Relaxed structures: GaAs0.5Sb0.5/Al0.4375Ga0.5625As0.25Sb0.75 on AlAs0.25Sb0.75(001)

Each layer is strained to the substrate's lattice, and an alloy is one quasirandom cell.

Bulk GaAs0.5Sb0.5, strained in its (001) plane (GaAs0.5Sb0.5), relaxed in r2SCAN+rVV10:
{"group": "C2", "cell": {"a": 12.08, "b": 12.08, "c": 11.452, "beta": 90.0}, "sites": [["As", "4c", 0.1203, 0.1253, 0.6302], ["As", "4c", 0.1219, 0.1247, 0.1202], ["As", "4c", 0.125, 0.879, 0.8796], ["As", "4c", 0.1254, 0.3709, 0.8804], ["Ga", "2a", 0, 0.2483, 0], ["Ga", "2a", 0, 0.7633, 0], ["Ga", "2b", 0, 0.2378, 0.5], ["Ga", "2b", 0, 0.7498, 0.5], ["Ga", "4c", 0.0052, 0.0064, 0.7589], ["Ga", "4c", 0.0072, 0.4927, 0.7594], ["Ga", "4c", 0.2369, 0.25, 0.7507], ["Ga", "4c", 0.2425, 0.0066, 0.5095], ["Ga", "4c", 0.2438, 0.9944, 0.0072], ["Ga", "4c", 0.2494, 0.2503, 0.2326], ["Sb", "4c", 0.1251, 0.3719, 0.3706], ["Sb", "4c", 0.1255, 0.8782, 0.3708], ["Sb", "4c", 0.1277, 0.6253, 0.1211], ["Sb", "4c", 0.1292, 0.6247, 0.6294]]}

A superlattice of the two layers (12 Al, 19 As, 36 Ga and 29 Sb atoms), relaxed in r2SCAN:
96
Lattice="8.5419 0 0 0 8.5419 0 0 0 35.1499" pbc="T T T"
Ga 8.474 4.264 0.717
Ga 8.529 0.004 0.824
Ga 4.348 4.279 0.781
Ga 4.28 8.536 0.88
As 2.11 0.009 2.195
As 6.427 0 2.195
Sb 2.116 4.277 2.219
As 6.434 4.263 2.153
Ga 6.424 2.128 3.542
Ga 6.485 6.403 3.501
Ga 2.12 2.03 3.643
Ga 2.041 6.53 3.613
As 4.303 2.095 4.933
As 8.51 2.108 4.946
Sb 4.296 6.428 5.002
As 8.5 6.44 4.956
Ga 8.53 4.267 6.247
Ga 8.439 0.012 6.342
Ga 4.274 4.133 6.346
Ga 4.384 0.12 6.443
Sb 2.11 0.036 7.841
As 6.444 0.051 7.826
Sb 2.1 4.229 7.835
Sb 6.434 4.246 7.837
Ga 6.413 6.536 9.211
Ga 6.51 2.033 9.323
Ga 2.139 6.403 9.325
Ga 2.008 2.132 9.437
Sb 4.299 2.11 10.812
As 8.491 2.101 10.819
Sb 4.316 6.441 10.815
Sb 8.505 6.432 10.806
Ga 8.419 4.159 12.205
Ga 8.534 0.103 12.296
Ga 4.417 4.268 12.309
Ga 4.272 0.012 12.4
Sb 2.113 4.246 13.641
As 2.097 0.041 13.687
As 6.441 0.031 13.686
As 6.453 4.24 13.734
Ga 6.517 6.444 15.011
Ga 2.014 6.5 15.032
Ga 2.124 2.056 15.141
Ga 6.421 2.095 15.109
Sb 4.266 6.433 16.43
As 0 2.103 16.489
As 4.271 2.083 16.475
As 8.539 6.446 16.471
Al 8.538 4.276 17.746
Al 4.279 4.161 17.827
Al 0.067 0.003 17.863
Ga 4.216 0.068 17.943
As 2.115 0.007 19.304
Sb 2.112 4.267 19.319
Sb 6.424 0.01 19.408
Sb 6.432 4.268 19.372
Al 2.112 2.023 20.758
Ga 2.125 6.508 20.758
Ga 6.414 6.407 20.934
Al 6.431 2.145 20.959
Sb 0.073 2.122 22.434
Sb 4.204 2.123 22.386
Sb 0.061 6.424 22.425
Sb 4.21 6.424 22.378
Ga 4.165 0 23.94
Ga 4.151 4.275 23.917
Ga 0.11 0.013 23.991
Al 0.142 4.26 23.99
As 2.162 0.013 25.402
Sb 6.385 0.015 25.392
As 2.173 4.257 25.41
Sb 6.378 4.257 25.401
Ga 2.153 6.411 26.718
Al 2.232 2.133 26.787
Ga 6.397 6.426 26.899
Ga 6.298 2.115 26.972
Sb 0.045 2.121 28.333
As 4.202 2.108 28.337
Sb 0.061 6.426 28.332
Sb 4.215 6.416 28.344
Ga 4.151 0.079 29.826
Al 4.233 4.155 29.757
Al 0.144 0.006 29.925
Al 0.024 4.272 29.858
Sb 6.382 0.016 31.28
Sb 6.371 4.264 31.337
As 2.169 0.013 31.373
Sb 2.161 4.257 31.397
Al 2.151 2.021 32.847
Ga 6.372 6.444 32.841
Ga 2.165 6.504 32.831
Al 6.385 2.109 32.88
Sb -0.001 2.093 34.385
Sb 4.267 2.1 34.449
Sb 4.276 6.443 34.424
Sb 8.532 6.443 34.361
